Relaxed surfaces of H5Li5Pd3 (P4/mmm)

Miller indices refer to the conventional cell with roughly a = 3.0 Å, c = 13.8 Å. A slab's termination, or an adsorbate's site, needn't be the most stable one. Unless it was free, the lattice is the bulk crystal's, which may come from another functional.

A (001) slab (5 H, 5 Li and 3 Pd atoms), relaxed in r2SCAN with the first 6 atoms held:
13
Lattice="3.0729 0 0 0 3.0729 0 0 0 26.1651" pbc="T T F"
H 1.536 1.536 10.49
H 0 0 12.299
Li 1.536 1.536 12.474
Pd 0 0 13.968
H 0 0 15.662
Li 1.536 1.536 15.662
H 1.536 1.536 7.131
Li 0 0 7.368
Pd 1.536 1.536 8.81
Li 0 0 10.327
Pd 0 0 17.363
Li 1.536 1.536 18.807
H 0 0 19.036

A (110) slab (25 H, 25 Li and 15 Pd atoms), relaxed in r2SCAN:
65
Lattice="4.3457 0 0 0 13.6944 0 0 0 22.9714" pbc="T T F"
H 2.173 0 6.384
Li 0 0 6.917
Li 0 3.12 7.126
H 0 5.163 7.133
Li 2.173 5.269 7.138
Li 2.173 8.426 7.138
H 0 8.532 7.133
Li 0 10.575 7.126
Pd 2.173 1.51 7.204
Pd 0 6.847 7.206
Pd 2.173 12.184 7.204
H 2.173 3.194 7.271
H 2.173 10.501 7.271
H 0 0 9.179
Li 2.173 0 9.329
Pd 0 1.678 9.31
Li 2.173 3.159 9.299
H 0 3.36 9.342
H 2.173 5.167 9.295
Li 0 5.328 9.304
Pd 2.173 6.847 9.297
Li 0 8.366 9.304
H 2.173 8.528 9.295
H 0 10.335 9.342
Li 2.173 10.535 9.299
Pd 0 12.016 9.31
Li 0 0 11.486
H 2.173 0 11.486
Pd 2.173 1.691 11.486
Li 0 3.186 11.486
H 2.173 3.363 11.486
H 0 5.171 11.486
Li 2.173 5.339 11.486
Pd 0 6.847 11.486
Li 2.173 8.356 11.486
H 0 8.523 11.486
H 2.173 10.332 11.486
Li 0 10.508 11.486
Pd 2.173 12.003 11.486
Li 2.173 0 13.642
H 0 3.36 13.63
H 0 10.335 13.63
Pd 0 1.678 13.662
Li 2.173 3.159 13.672
H 2.173 5.167 13.676
Li 0 5.328 13.667
Pd 2.173 6.847 13.674
Li 0 8.366 13.667
H 2.173 8.528 13.676
Li 2.173 10.535 13.672
Pd 0 12.016 13.662
H 0 0 13.792
H 2.173 3.194 15.7
H 2.173 10.501 15.7
Pd 2.173 1.51 15.767
Li 0 3.12 15.846
H 0 5.163 15.838
Li 2.173 5.269 15.834
Pd 0 6.847 15.765
Li 2.173 8.426 15.834
H 0 8.532 15.838
Li 0 10.575 15.846
Pd 2.173 12.184 15.767
Li 0 0 16.055
H 2.173 0 16.587

A (111) slab (25 H, 25 Li and 15 Pd atoms), relaxed in r2SCAN with the first 25 atoms held:
65
Lattice="4.3457 0 0 2.1728 13.8657 0 0 0 24.7265" pbc="T T F"
H 4.346 2.641 10.34
H 2.173 4.428 10.624
Li 4.346 4.595 10.65
Pd 2.173 6.082 10.886
Li 4.346 7.568 11.122
H 2.173 7.736 11.148
H 4.346 9.523 11.432
Li 2.173 9.696 11.459
Pd 4.346 11.172 11.694
Li 2.173 12.844 11.959
H 4.346 12.844 11.959
Pd 2.173 0.651 12.224
Li 4.346 2.127 12.459
H 2.173 2.3 12.486
H 4.346 4.087 12.77
Li 2.173 4.255 12.796
Pd 4.346 5.741 13.032
Li 2.173 7.228 13.268
H 4.346 7.395 13.294
H 2.173 9.182 13.578
Li 4.346 9.356 13.605
Pd 2.173 10.831 13.84
H 2.173 12.504 14.105
Li 4.346 12.504 14.105
Pd 4.346 0.311 14.37
H 4.346 13.818 6.862
Li 2.173 10.766 7.098
H 4.346 10.576 7.273
Li 2.173 13.718 7.44
Pd 4.346 12.22 7.495
Pd 2.173 1.243 7.985
Li 4.346 2.804 8.179
H 2.173 2.885 8.363
H 4.346 4.755 8.469
Li 2.173 4.856 8.495
Pd 4.346 6.398 8.809
Li 2.173 7.919 9.039
H 4.346 8.056 9.029
H 2.173 9.863 9.247
Li 4.346 10.06 9.178
Pd 2.173 11.531 9.542
H 2.173 13.202 9.725
Li 4.346 13.214 9.835
Pd 4.346 0.983 10.076
Li 2.173 2.463 10.319
Li 2.173 1.75 14.605
H 4.346 1.967 14.612
H 2.173 3.749 14.911
Li 4.346 3.887 14.936
Pd 2.173 5.402 15.216
Li 4.346 6.925 15.578
H 2.173 7.063 15.56
H 4.346 9.015 15.608
Li 2.173 9.099 15.705
Pd 4.346 10.663 15.952
Pd 4.346 13.624 16.418
Li 2.173 12.105 16.451
H 2.173 1.429 16.595
Li 4.346 1.335 16.752
H 4.346 3.243 17.02
H 4.346 12.013 17.015
Li 2.173 3.384 17.05
Pd 4.346 4.906 17.268
H 4.346 6.523 17.648
Li 2.173 6.326 17.667

A (211) slab (40 H, 40 Li and 24 Pd atoms), relaxed in r2SCAN with the first 39 atoms held:
104
Lattice="6.8711 0 0 -2.7485 13.7632 0 0 0 25.0686" pbc="T T F"
H 2.748 0.549 10.558
Pd 4.81 7.43 10.558
H 4.81 5.764 10.726
Pd 0 12.627 10.727
Li 4.81 3.789 10.924
H 0 10.966 10.894
Li 0 8.997 11.092
Li 4.81 0.617 11.242
Li 0 6.001 11.392
H 0 4.032 11.59
Li 2.061 11.209 11.56
Pd 0 2.371 11.757
H 2.061 9.234 11.759
H 0 0.686 11.926
Pd 2.061 7.568 11.926
H 2.061 5.901 12.093
Pd 4.123 12.764 12.095
Li 2.061 3.926 12.291
H 4.123 11.103 12.262
Li 4.123 9.134 12.459
Li 2.061 0.755 12.609
Li 4.123 6.139 12.76
Li -0.687 11.346 12.928
H 4.123 4.17 12.957
Pd 4.123 2.508 13.124
H -0.687 9.371 13.126
H 4.123 0.823 13.293
Pd -0.687 7.705 13.293
H -0.687 6.038 13.46
Pd 1.374 12.901 13.462
H 1.374 11.24 13.629
Li -0.687 4.064 13.659
Li 1.374 9.271 13.827
Li 6.184 0.892 13.977
Li 1.374 6.276 14.127
H 1.374 4.307 14.325
Li 3.436 11.483 14.295
Pd 1.374 2.646 14.491
H 3.436 9.509 14.493
Li 6.402 0.307 7.037
H 1.563 0.179 7.076
Li 1.562 5.395 7.438
Li 3.616 10.74 7.627
Pd 1.446 1.765 7.735
H 1.562 3.447 7.731
H 3.623 8.819 7.768
Pd 3.457 7.139 7.903
H 3.443 5.463 7.99
Pd -1.398 12.522 8.034
Li 3.503 3.405 8.214
H -1.39 10.851 8.297
H 5.184 0.3 8.381
Li -1.348 8.732 8.379
Li 3.346 0.318 8.491
Li 5.42 5.657 8.7
Li 0.62 10.962 8.842
H 5.441 3.556 8.951
H 0.619 8.917 9.012
Pd 5.465 1.855 9.06
H 0.573 5.556 9.147
Pd 0.644 7.229 9.146
Pd 2.709 12.623 9.288
H 2.675 10.935 9.421
Li 0.595 3.55 9.476
Li 2.679 8.841 9.654
Li 0.71 0.478 9.91
Li 2.75 5.854 10.044
Li -2.086 11.115 10.21
H 2.792 3.909 10.308
Pd 2.747 2.231 10.408
H 4.834 9.11 10.427
H 1.311 0.954 14.508
Pd 3.436 7.837 14.664
H 3.417 6.162 14.783
Pd -1.378 13.055 14.816
H -1.376 11.378 14.929
Li 3.467 4.188 14.997
Li -1.374 9.419 15.173
Li 3.451 1.037 15.338
Li 5.567 6.426 15.553
H 5.584 4.364 15.745
Li 0.765 11.671 15.718
Pd 5.539 2.689 15.939
Pd 0.736 8.035 16.057
H 0.808 9.703 16.059
H 0.759 6.351 16.181
H 2.822 11.689 16.206
Pd 2.774 13.384 16.195
Li 0.763 4.345 16.347
Li 2.83 9.623 16.514
Li 0.702 1.174 16.784
H 5.585 1.217 16.83
Li 2.733 6.543 16.866
Li -2.091 11.837 17.004
Pd 2.787 2.914 17.097
H 2.765 4.576 17.071
H 2.628 1.234 17.153
H 4.807 9.804 17.204
Pd 4.801 8.131 17.3
H 4.664 6.457 17.44
Pd -0.007 13.338 17.418
Li 4.692 4.556 17.622
H -0.144 11.693 17.64
Li -0.169 9.821 17.807

A (210) slab (40 H, 40 Li and 24 Pd atoms), relaxed in r2SCAN with the first 32 atoms held:
104
Lattice="6.8711 0 0 0 13.6944 0 0 0 25.2738" pbc="T T F"
Li 6.184 0 11.263
Li 6.184 3.188 11.263
H 6.184 5.172 11.263
Pd 6.184 6.847 11.263
H 6.184 8.522 11.263
Li 6.184 10.507 11.263
H 1.374 0 11.95
Pd 1.374 1.694 11.95
H 1.374 3.363 11.95
Li 1.374 5.342 11.95
Li 1.374 8.352 11.95
H 1.374 10.331 11.95
Pd 1.374 12.001 11.95
Li 3.436 0 12.637
Li 3.436 3.188 12.637
H 3.436 5.172 12.637
Pd 3.436 6.847 12.637
H 3.436 8.522 12.637
Li 3.436 10.507 12.637
H 5.497 0 13.324
Pd 5.497 1.694 13.324
H 5.497 3.363 13.324
Li 5.497 5.342 13.324
Li 5.497 8.352 13.324
H 5.497 10.331 13.324
Pd 5.497 12.001 13.324
Li 0.687 0 14.011
Li 0.687 3.188 14.011
H 0.687 5.172 14.011
Pd 0.687 6.847 14.011
H 0.687 8.522 14.011
Li 0.687 10.507 14.011
Li 0.88 0 7.072
H 2.853 0 7.089
Pd 2.79 1.525 7.874
Li 2.927 5.118 7.938
Li 2.927 8.576 7.938
Pd 2.79 12.17 7.874
H 2.93 3.192 8.061
H 2.93 10.503 8.061
H 6.524 0 8.4
Li 4.691 0 8.539
Li 4.869 3.073 8.538
H 4.827 5.164 8.524
H 4.827 8.531 8.524
Li 4.869 10.622 8.538
Pd 4.778 6.847 8.589
Pd 6.842 1.481 9.211
Li 6.792 5.267 9.221
Li 6.792 8.428 9.221
Pd 6.842 12.214 9.211
H 6.821 3.184 9.281
H 6.821 10.51 9.281
H 1.944 5.171 9.682
H 1.944 8.523 9.682
Li 1.973 3.098 9.809
Pd 1.992 6.847 9.774
Li 1.973 10.597 9.809
Li 2.101 0 9.911
H 4.107 0 10.618
Pd 4.12 1.694 10.604
H 4.159 3.378 10.643
Li 4.102 5.339 10.597
Li 4.102 8.356 10.597
H 4.159 10.317 10.643
Pd 4.12 12 10.604
H 2.639 0 14.599
Pd 2.73 1.676 14.681
H 2.745 3.359 14.668
Li 2.758 5.348 14.725
Li 2.758 8.346 14.725
H 2.745 10.335 14.668
Pd 2.73 12.019 14.681
H 4.817 5.163 15.317
H 4.817 8.531 15.317
Li 4.802 0 15.384
Li 4.82 3.133 15.36
Pd 4.83 6.847 15.381
Li 4.82 10.561 15.36
Pd 0.008 1.538 16.115
H 0.112 3.228 16.114
Li 0.058 5.324 16.141
Li 0.058 8.371 16.141
H 0.112 10.467 16.114
Pd 0.008 12.156 16.115
Li 2.138 3.134 16.72
Li 2.138 10.56 16.72
H 2.147 5.161 16.763
Pd 2.099 6.847 16.751
H 2.147 8.534 16.763
Li 1.975 0 16.884
H 6.771 0 16.885
H 4.204 3.203 17.268
H 4.204 10.491 17.268
Pd 4.124 1.528 17.357
Li 4.123 5.306 17.403
Li 4.123 8.388 17.403
Pd 4.124 12.166 17.357
H 3.579 0 17.908
Li 6.04 3.209 17.979
H 6.044 5.159 18.007
Pd 6.12 6.847 18.015
H 6.044 8.535 18.007
Li 6.04 10.485 17.979

A (101) slab (40 H, 40 Li and 24 Pd atoms), relaxed in r2SCAN:
104
Lattice="6.1457 0 0 0 14.0349 0 0 0 26.2732" pbc="T T F"
Li 1.536 13.73 7.152
Li 3.074 8.424 7.727
Li 6.145 8.424 7.727
H 3.324 13.649 7.811
H 5.894 13.649 7.811
Li 4.609 2.839 8.014
Li 1.536 2.856 8.086
H 3.084 10.326 8.189
H 6.135 10.326 8.189
Pd 3.129 12.023 8.284
Pd 6.089 12.023 8.284
H 1.536 4.786 8.427
H 4.609 4.788 8.41
Pd 1.536 6.477 8.617
Pd 4.609 6.477 8.616
H 1.536 8.133 8.832
H 4.609 8.132 8.84
Pd 3.1 0.921 8.905
Pd 6.119 0.921 8.905
H 0.002 2.565 9.323
H 3.071 2.565 9.323
Li 4.609 10.124 9.399
Li 1.536 10.195 9.357
Li 3.078 4.636 9.731
Li 6.141 4.636 9.731
Li 1.536 13.058 10.121
Li 4.609 13.066 10.153
Li 0.003 7.504 10.483
Li 3.07 7.504 10.483
Li 1.536 2.058 10.803
Li 4.609 2.086 10.821
H 3.079 9.419 10.974
H 6.139 9.419 10.974
H 1.536 4.045 11.265
H 4.609 4.048 11.263
Pd 3.074 11.06 11.295
Pd 6.145 11.06 11.295
Pd 1.536 5.683 11.636
Pd 4.609 5.684 11.639
H 0.007 12.709 11.637
H 3.065 12.709 11.637
Pd 3.075 0.315 12.006
Pd 6.144 0.315 12.006
H 1.536 7.315 12.004
H 4.609 7.316 12.006
H 3.076 1.954 12.324
H 6.143 1.954 12.324
Li 1.536 9.244 12.421
Li 4.609 9.243 12.427
Li 0.002 3.863 12.777
Li 3.071 3.863 12.777
Li 1.536 12.354 13.135
Li 4.609 12.352 13.138
Li 3.075 6.808 13.496
Li 6.144 6.808 13.496
Li 1.536 1.428 13.846
Li 4.609 1.427 13.852
H 0.003 8.717 13.949
H 3.07 8.717 13.949
H 1.536 3.355 14.267
H 4.609 3.356 14.269
Pd 0.002 10.356 14.267
Pd 3.071 10.356 14.267
Pd 1.536 4.987 14.635
Pd 4.609 4.988 14.637
H 3.08 11.997 14.637
H 6.138 11.997 14.637
H 1.536 6.623 15.01
H 4.609 6.626 15.008
Pd 0.001 13.646 14.979
Pd 3.072 13.646 14.979
H 0.007 1.252 15.299
H 3.066 1.252 15.299
Li 1.536 8.585 15.452
Li 4.609 8.614 15.47
Li 3.075 3.167 15.79
Li 6.143 3.167 15.79
Li 1.536 11.64 16.12
Li 4.609 11.648 16.152
Li 0.005 6.035 16.542
Li 3.068 6.035 16.542
Li 1.536 0.547 16.874
Li 4.609 0.476 16.916
H 3.075 8.106 16.951
H 6.144 8.106 16.951
H 1.536 2.539 17.433
H 4.609 2.538 17.441
Pd 0.027 9.75 17.368
Pd 3.046 9.75 17.368
Pd 1.536 4.194 17.657
Pd 4.609 4.194 17.657
H 4.609 5.885 17.846
H 1.536 5.883 17.863
Pd 0.056 12.683 17.99
Pd 3.016 12.683 17.99
H 0.011 0.345 18.084
H 3.062 0.345 18.084
Li 4.609 7.815 18.187
Li 1.536 7.832 18.259
Li 0.001 2.247 18.546
Li 3.072 2.247 18.546
H 0.252 11.057 18.462
H 2.821 11.057 18.462
Li 4.609 10.976 19.121

A (210) slab (40 H, 40 Li and 24 Pd atoms), relaxed in r2SCAN with the first 39 atoms held:
104
Lattice="6.8711 0 0 0 13.6944 0 0 0 24.5867" pbc="T T F"
Li 3.436 0 10.576
Li 3.436 3.188 10.576
H 3.436 5.172 10.576
Pd 3.436 6.847 10.576
H 3.436 8.522 10.576
Li 3.436 10.507 10.576
H 5.497 0 11.263
Pd 5.497 1.694 11.263
H 5.497 3.363 11.263
Li 5.497 5.342 11.263
Li 5.497 8.352 11.263
H 5.497 10.331 11.263
Pd 5.497 12.001 11.263
Li 0.687 0 11.95
Li 0.687 3.188 11.95
H 0.687 5.172 11.95
Pd 0.687 6.847 11.95
H 0.687 8.522 11.95
Li 0.687 10.507 11.95
H 2.748 0 12.637
Pd 2.748 1.694 12.637
H 2.748 3.363 12.637
Li 2.748 5.342 12.637
Li 2.748 8.352 12.637
H 2.748 10.331 12.637
Pd 2.748 12.001 12.637
Li 4.81 0 13.324
Li 4.81 3.188 13.324
H 4.81 5.172 13.324
Pd 4.81 6.847 13.324
H 4.81 8.522 13.324
Li 4.81 10.507 13.324
H 0 0 14.011
Pd 0 1.694 14.011
H 0 3.363 14.011
Li 0 5.342 14.011
Li 0 8.352 14.011
H 0 10.331 14.011
Pd 0 12.001 14.011
H 0.189 3.33 7.227
Li 0.182 5.174 7.235
Li 0.182 8.52 7.235
H 0.189 10.364 7.227
Pd 6.852 1.679 7.295
Pd 6.852 12.015 7.295
H 6.799 0 7.373
H 3.959 0 7.732
Li 1.982 0 7.782
Li 2.092 3.103 7.854
H 2.092 5.168 7.863
Pd 2.05 6.847 7.923
H 2.092 8.527 7.863
Li 2.092 10.591 7.854
Pd 4.088 1.522 8.506
Li 4.054 5.255 8.541
Li 4.054 8.44 8.541
Pd 4.088 12.173 8.506
H 4.067 3.209 8.664
H 4.067 10.485 8.664
H 6.074 5.176 9.012
H 6.074 8.519 9.012
Pd 6.119 6.847 9.106
Li 6.177 0 9.221
Li 6.109 3.152 9.157
Li 6.109 10.543 9.157
Pd 1.375 1.687 9.911
Li 1.356 5.337 9.912
Li 1.356 8.357 9.912
Pd 1.375 12.007 9.911
H 1.407 0 10.041
H 1.376 3.371 9.951
H 1.376 10.323 9.951
Li 2.062 0 14.645
H 2.059 5.162 14.633
H 2.059 8.532 14.633
Li 2.086 3.143 14.673
Pd 2.071 6.847 14.691
Li 2.086 10.552 14.673
Pd 4.169 1.53 15.446
Pd 4.169 12.164 15.446
H 4.194 3.22 15.487
Li 4.167 5.34 15.456
Li 4.167 8.354 15.456
H 4.194 10.475 15.487
Li 6.263 0 16.129
Li 6.247 3.163 16.054
H 6.249 5.162 16.075
Pd 6.204 6.847 16.055
H 6.249 8.533 16.075
Li 6.247 10.532 16.054
H 4.422 0 16.198
H 1.384 3.19 16.602
H 1.384 10.504 16.602
Pd 1.388 1.499 16.677
Li 1.342 5.33 16.717
Li 1.342 8.364 16.717
Pd 1.388 12.195 16.677
Li 3.237 3.261 17.284
H 3.26 5.164 17.33
Pd 3.342 6.847 17.34
H 3.26 8.531 17.33
Li 3.237 10.433 17.284
H 1.129 0 17.505
Li 3.216 0 17.56

A (113) slab (30 H, 30 Li and 18 Pd atoms), relaxed in r2SCAN with the first 31 atoms held:
78
Lattice="4.3457 0 0 2.1728 15.1667 0 0 0 27.2358" pbc="T T F"
Pd 2.173 12.96 11.275
Pd 4.346 3.381 11.528
Pd 4.346 8.968 11.781
Li 4.346 14.309 11.917
H 2.173 14.468 11.993
Li 2.173 4.74 12.175
H 4.346 4.893 12.248
Li 2.173 10.497 12.509
H 4.346 10.497 12.509
H 2.173 0.935 12.77
Li 4.346 1.088 12.843
H 2.173 6.527 13.026
Li 4.346 6.685 13.101
Pd 4.346 12.026 13.237
Pd 2.173 2.447 13.49
Pd 2.173 8.034 13.743
Li 2.173 13.375 13.879
H 4.346 13.534 13.955
Li 4.346 3.806 14.137
H 2.173 3.959 14.21
H 2.173 9.563 14.471
Li 4.346 9.563 14.471
H 0 0.001 14.732
Li 2.173 0.154 14.805
H 4.346 5.593 14.988
Li 2.173 5.751 15.063
Pd 2.173 11.093 15.199
Pd 4.346 1.513 15.452
Pd 4.346 7.1 15.705
Li 4.346 12.442 15.841
H 2.173 12.6 15.917
Li 2.173 9.887 7.33
H 4.346 9.676 7.387
H 4.346 12.945 7.839
Pd 4.346 11.225 8.008
Li 2.173 12.732 8.273
H 2.173 2.919 8.821
Li 4.346 3.096 8.888
H 2.173 8.579 9.216
Li 4.346 8.853 9.17
Pd 4.346 13.842 9.307
Pd 2.173 4.36 9.648
Pd 2.173 10.113 9.874
Li 4.346 0.015 10.017
H 2.173 11.769 10.108
H 2.173 0.108 10.173
Li 4.346 5.697 10.317
H 2.173 5.859 10.389
Li 4.346 11.531 10.573
H 4.346 1.884 10.749
Li 2.173 2 10.739
H 4.346 7.462 11.05
Li 2.173 7.664 11.021
Li 2.173 2.912 16.191
H 4.346 3.017 16.218
Li 2.173 8.591 16.407
H 4.346 8.562 16.528
H 4.346 14.195 16.653
H 2.173 4.794 16.801
Li 2.173 14.34 16.76
Li 4.346 4.883 16.951
Pd 4.346 10.116 17.155
Pd 2.173 0.538 17.391
Pd 2.173 6.241 17.652
Li 2.173 11.412 17.924
H 4.346 11.629 17.899
Li 4.346 1.836 18.091
H 2.173 2.03 18.13
Li 4.346 7.436 18.552
H 2.173 13.251 18.609
Li 4.346 13.407 18.632
Pd 2.173 8.873 18.933
H 2.173 7.161 19.095
Pd 2.173 14.775 19.298
H 2.173 10.388 19.61
Li 4.346 10.161 19.717
Li 2.173 0.944 19.961
H 4.346 1.095 20.064

A (212) slab (40 H, 40 Li and 24 Pd atoms), relaxed in r2SCAN with the first 40 atoms held:
104
Lattice="6.8711 0 0 1.3742 13.9675 0 0 0 25.4245" pbc="T T F"
Li 6.871 6.59 10.793
H 2.061 9.843 10.841
Pd 4.123 13.389 10.83
Li 4.81 1.217 11.17
H 6.871 4.649 11.182
Pd 2.061 8.201 11.17
H 4.123 11.752 11.158
Pd 6.871 3.012 11.511
H 2.061 6.559 11.5
Li 4.123 9.812 11.548
H 6.871 1.352 11.844
Li 6.184 12.059 11.797
Li 2.061 4.613 11.89
Li 4.123 6.86 12.14
H 6.184 10.113 12.188
Pd 1.374 13.659 12.177
Li 2.061 1.487 12.518
H 4.123 4.92 12.529
Pd 6.184 8.471 12.518
H 1.374 12.022 12.506
H 6.184 6.829 12.847
Pd 4.123 3.283 12.858
Li 1.374 10.082 12.895
Li 3.436 12.33 13.145
H 4.123 1.622 13.191
Li 6.184 4.883 13.238
Li 1.374 7.131 13.487
H 3.436 10.383 13.535
Pd 5.497 13.93 13.524
Li 6.184 1.758 13.865
H 1.374 5.19 13.877
Pd 3.436 8.741 13.865
H 5.497 12.293 13.853
Pd 1.374 3.553 14.205
H 3.436 7.099 14.194
Li 5.497 10.352 14.242
H 1.374 1.893 14.539
Li 7.558 12.6 14.492
Li 3.436 5.153 14.585
Li 5.497 7.401 14.835
H 1.983 0.229 7.29
H 1.401 3.446 7.468
Pd 1.417 1.813 7.632
Li 3.386 3.383 7.777
Li 7.694 11.213 7.9
Li 5.685 5.95 8.225
H 7.718 9.319 8.245
Pd 2.771 12.881 8.195
Li 3.533 0.556 8.406
H 5.69 0.633 8.503
H 5.316 3.978 8.523
Pd 7.569 7.67 8.56
H 2.634 11.277 8.659
Pd 5.524 2.307 8.803
H 0.666 6.018 8.841
Li 2.756 9.313 8.864
Li 0.707 3.972 9.105
Li 4.734 11.518 9.146
Pd 6.877 13.171 9.435
Li 2.66 6.292 9.526
H 4.723 9.535 9.497
Li 0.686 0.882 9.829
Pd 4.762 7.874 9.793
H 6.73 11.526 9.753
H 2.711 4.369 9.935
H 4.708 6.215 9.96
Li 6.799 9.53 10.134
Pd 2.741 2.697 10.165
Li 4.778 4.271 10.467
Li 2.058 11.802 10.477
H 2.839 1.084 10.617
Pd 1.369 0.239 14.845
H 7.522 10.662 14.855
H 2.701 12.548 15.096
Li 3.408 2.04 15.169
Pd 7.546 9.021 15.217
H 5.544 5.378 15.342
H 7.527 7.358 15.519
Pd 5.518 3.713 15.638
Li 2.742 10.658 15.553
Li 0.739 5.37 15.874
Li 4.889 12.999 15.888
Pd 5.519 0.759 16.156
H 2.744 5.57 16.441
Li 2.697 7.708 16.352
H 4.898 11.001 16.405
H 6.91 13.045 16.412
Li 0.761 2.333 16.57
Pd 4.815 9.34 16.609
H 5.798 2.372 16.684
Pd 2.748 3.933 16.874
Li 6.926 11.03 16.851
H 4.889 7.674 16.982
Li 4.588 5.701 17.123
Li 1.993 13.276 17.154
Pd 2.678 0.991 17.452
Li 6.866 8.187 17.58
H 2.077 11.391 17.553
H 3.961 13.288 17.605
Pd 2.02 9.732 17.806
Li 4.583 2.5 18.025
H 2.538 2.622 17.976
H 1.843 8.108 18.104
Li 3.948 11.413 18.105

A (101) slab (20 H, 20 Li and 12 Pd atoms), relaxed in r2SCAN with the first 21 atoms held:
52
Lattice="3.0729 0 0 0 14.0349 0 0 0 25.9437" pbc="T T F"
Li 1.536 2.101 10.836
H 0 9.408 10.901
H 1.536 4.038 11.271
Pd 0 11.037 11.267
Pd 1.536 5.672 11.637
H 0 12.689 11.637
Pd 0 0.307 12.008
H 1.536 7.306 12.004
H 0 1.936 12.374
Li 1.536 9.243 12.439
Li 0 3.867 12.807
Li 1.536 12.353 13.137
Li 0 6.804 13.466
Li 1.536 1.428 13.835
H 0 8.735 13.899
H 1.536 3.365 14.269
Pd 0 10.364 14.265
Pd 1.536 4.999 14.636
H 0 12.017 14.636
H 1.536 6.633 15.002
Pd 0 13.669 15.007
Li 1.536 13.738 7.125
Li 0 8.346 7.682
Li 1.536 2.882 8.008
H 0 13.574 8.016
H 0 10.241 8.114
Pd 0 11.915 8.321
H 1.536 4.763 8.419
Pd 1.536 6.448 8.608
H 1.536 8.102 8.812
Pd 0 0.965 8.941
H 0 2.597 9.306
Li 1.536 10.046 9.384
Li 0 4.634 9.739
Li 1.536 13.039 10.183
Li 0 7.478 10.477
H 0 1.276 15.318
Li 1.536 8.571 15.426
Li 0 3.19 15.799
Li 1.536 11.647 16.236
Li 0 6.056 16.533
Li 1.536 0.667 16.892
H 0 7.97 17.029
Pd 0 9.613 17.271
H 1.536 2.596 17.433
Pd 1.536 4.243 17.649
H 0 11.282 17.604
H 1.536 5.916 17.858
Pd 0 12.939 17.938
H 0 0.551 18.213
Li 1.536 7.772 18.242
Li 0 2.37 18.605
